Relaxed surfaces of GeSb4Se7 (P-3m1)

Miller indices refer to the conventional cell with roughly a = 4.1 Å, c = 23.5 Å. A slab's termination, or an adsorbate's site, needn't be the most stable one. Unless it was free, the lattice is the bulk crystal's, which may come from another functional.

A (0001) slab (1 Ge, 4 Sb and 7 Se atoms), relaxed in r2SCAN+rVV10 with the first 6 atoms held:
12
Lattice="4.0176 0 0 -2.0088 3.4794 0 0 0 34.0372" pbc="T T F"
Ge 0 0 12.168
Se 2.009 1.16 13.753
Sb 0 2.32 15.655
Se 0 0 17.197
Se 2.009 1.16 20.032
Sb 0 2.32 21.582
Se 0 0 7.151
Sb 2.009 1.16 8.681
Se 0 2.32 10.591
Se 0 0 23.455
Sb 2.009 1.16 25.342
Se 0 2.32 26.883

A (0001) slab (2 Ge, 8 Sb and 14 Se atoms), relaxed in r2SCAN+rVV10:
24
Lattice="4.0176 0 0 0 6.9587 0 0 0 36.8722" pbc="T T F"
Ge 0 6.846 7.432
Se 2.009 1.073 8.637
Se 0 4.711 8.666
Sb 2.009 5.724 10.436
Sb 0 2.221 10.759
Se 2.009 3.437 12.15
Se 0 6.945 12.098
Se 2.009 1.156 15.006
Se 0 4.643 15.008
Sb 0 2.316 16.554
Sb 2.009 5.802 16.559
Se 0 0.001 18.437
Se 2.009 3.479 18.435
Sb 2.009 1.163 20.318
Sb 0 4.636 20.313
Se 0 2.323 21.866
Se 2.009 5.795 21.864
Se 0 0.043 24.722
Se 2.009 3.493 24.774
Sb 2.009 1.259 26.114
Sb 0 4.714 26.436
Se 0 2.406 28.235
Se 2.009 5.727 28.207
Ge 2.009 3.593 29.44

A (10-14) slab (4 Ge, 16 Sb and 28 Se atoms), relaxed in r2SCAN+rVV10 with the first 24 atoms held:
48
Lattice="4.0176 0 0 0 26.535 0 0 0 23.8171" pbc="T T F"
Se 2.009 2.456 10.102
Sb 0 0.535 10.281
Se 0 13.757 10.253
Se 2.009 24.843 10.271
Sb 2.009 7.406 10.427
Se 0 9.618 10.427
Sb 2.009 11.829 10.427
Ge 0 22.885 10.427
Se 0 5.478 10.602
Sb 0 18.7 10.574
Se 2.009 20.928 10.584
Se 2.009 16.779 10.752
Se 0 0.631 13.065
Se 2.009 11.932 13.215
Se 0 23.018 13.233
Sb 2.009 25.245 13.243
Sb 0 5.581 13.39
Se 2.009 7.793 13.39
Sb 0 10.004 13.39
Ge 2.009 21.06 13.39
Sb 2.009 16.875 13.536
Se 0 19.103 13.546
Se 2.009 3.654 13.564
Se 0 14.954 13.715
Se 0 4.373 7.3
Se 0 0.106 7.416
Sb 2.009 2.663 7.414
Se 2.009 15.674 7.426
Se 2.009 11.457 7.556
Sb 0 13.962 7.56
Sb 0 9.51 7.7
Ge 2.009 24.985 7.657
Se 2.009 7.419 7.847
Se 0 18.69 7.949
Sb 2.009 20.698 7.852
Se 0 22.709 7.887
Se 2.009 21.236 15.93
Se 2.009 25.255 15.868
Se 0 9.992 15.97
Sb 0 23.248 15.965
Sb 2.009 7.901 16.117
Ge 0 18.96 16.16
Sb 2.009 3.449 16.257
Se 0 5.953 16.261
Se 0 1.736 16.391
Sb 0 14.748 16.403
Se 2.009 17.305 16.401
Se 2.009 13.038 16.517

A (10-13) slab (4 Ge, 16 Sb and 28 Se atoms), relaxed in r2SCAN+rVV10 with the first 18 atoms held:
48
Lattice="4.0176 0 0 2.0088 24.887 0 0 0 27.0504" pbc="T T F"
Ge 2.009 21.968 11.348
Se 4.018 20.044 11.736
Sb 2.009 17.83 11.991
Se 2.009 12.884 12.261
Se 4.018 15.944 12.398
Sb 4.018 10.991 12.664
Se 2.009 8.795 12.927
Sb 4.018 6.6 13.19
Se 4.018 1.646 13.457
Se 2.009 4.706 13.593
Sb 4.018 24.647 13.863
Se 2.009 22.434 14.118
Ge 4.018 20.509 14.507
Se 2.009 18.584 14.895
Sb 4.018 16.371 15.15
Se 4.018 11.425 15.42
Se 2.009 14.485 15.556
Sb 2.009 9.532 15.823
Se 4.018 4.865 7.358
Sb 2.009 3.173 7.626
Se 4.018 0.561 7.859
Ge 4.018 23.799 8.266
Se 2.009 21.504 8.849
Sb 4.018 19.505 9.045
Se 4.018 14.454 9.225
Se 2.009 17.521 9.39
Sb 2.009 12.77 9.563
Se 4.018 10.29 9.857
Sb 2.009 8.375 10.239
Se 2.009 3.193 10.297
Sb 4.018 1.284 10.624
Se 4.018 6.307 10.661
Se 4.018 23.939 10.84
Se 4.018 7.296 16.322
Se 2.009 0.083 16.433
Sb 2.009 5.041 16.532
Se 4.018 3.131 16.849
Sb 2.009 22.979 16.8
Se 4.018 20.987 17.017
Ge 2.009 18.755 17.508
Se 4.018 17.138 17.944
Sb 2.009 14.6 18.249
Se 2.009 9.791 18.422
Se 4.018 12.916 18.572
Sb 4.018 7.765 18.913
Se 2.009 5.762 19.257
Sb 4.018 3.183 19.523
Se 2.009 1.487 19.79

A (10-11) slab (8 Ge, 32 Sb and 56 Se atoms), relaxed in r2SCAN+rVV10:
96
Lattice="4.0176 0 0 0 45.7172 0 0 0 28.1366" pbc="T T F"
Se 2.009 14.22 6.658
Ge 0 22.062 7.178
Se 0 37.856 7.255
Sb 0 12.68 7.41
Se 2.009 20.495 7.711
Sb 2.009 36.24 7.845
Se 0 27.503 7.864
Se 2.009 4.802 8.122
Sb 2.009 25.915 8.51
Se 0 43.459 8.484
Se 2.009 10.229 8.694
Sb 0 3.201 8.763
Se 0 33.658 8.826
Sb 0 18.352 9.039
Sb 2.009 41.684 9.306
Se 0 23.317 9.356
Se 2.009 0.736 9.811
Sb 0 8.425 9.814
Se 2.009 16.686 9.776
Sb 2.009 31.73 9.753
Se 0 13.528 9.902
Ge 2.009 21.731 10.285
Se 2.009 36.779 10.422
Se 0 39.851 10.363
Ge 0 44.812 10.585
Se 0 29.936 10.753
Sb 2.009 11.792 10.852
Se 2.009 6.82 11.084
Se 2.009 26.628 11.078
Sb 0 34.953 11.144
Se 0 19.822 11.196
Se 0 3.848 11.336
Se 2.009 42.919 11.76
Se 0 9.893 11.953
Sb 0 24.923 12.039
Se 2.009 32.924 12.048
Sb 2.009 2.088 12.132
Sb 2.009 17.759 12.426
Sb 0 40.92 12.688
Se 2.009 22.817 12.796
Se 0 16.122 13.196
Sb 0 30.751 13.226
Se 0 0.199 13.375
Sb 2.009 7.918 13.445
Se 2.009 13.279 13.721
Se 2.009 39.222 13.75
Ge 0 21.185 13.925
Se 2.009 29.145 14.026
Se 0 36.253 14.111
Ge 2.009 44.213 14.211
Se 0 6.402 14.415
Se 0 26.176 14.387
Sb 0 11.763 14.692
Se 2.009 19.482 14.761
Se 2.009 3.559 14.941
Sb 2.009 34.647 14.911
Se 0 42.582 15.34
Sb 2.009 24.478 15.449
Sb 0 1.922 15.711
Sb 0 17.593 16.004
Se 0 32.475 16.088
Sb 2.009 40.476 16.098
Se 2.009 9.788 16.183
Se 0 22.479 16.377
Se 2.009 15.833 16.801
Se 2.009 45.576 16.94
Sb 2.009 30.445 16.993
Se 0 12.861 17.052
Se 0 38.77 17.059
Sb 0 7.889 17.285
Se 2.009 35.462 17.384
Ge 2.009 20.586 17.551
Se 0 28.62 17.715
Se 2.009 25.547 17.774
Ge 0 43.668 17.851
Se 2.009 6.153 18.234
Sb 2.009 11.256 18.323
Se 0 18.945 18.326
Se 0 2.995 18.361
Sb 0 33.668 18.384
Sb 0 23.714 18.83
Se 2.009 42.081 18.78
Sb 2.009 1.329 19.098
Se 2.009 31.74 19.31
Se 0 9.452 19.442
Sb 2.009 16.48 19.374
Sb 0 39.483 19.627
Se 2.009 21.939 19.653
Se 0 14.879 20.014
Sb 0 29.158 20.292
Se 2.009 37.895 20.273
Se 0 44.903 20.425
Sb 2.009 7.001 20.726
Se 2.009 27.543 20.881
Ge 2.009 43.336 20.959
Se 0 5.461 21.479
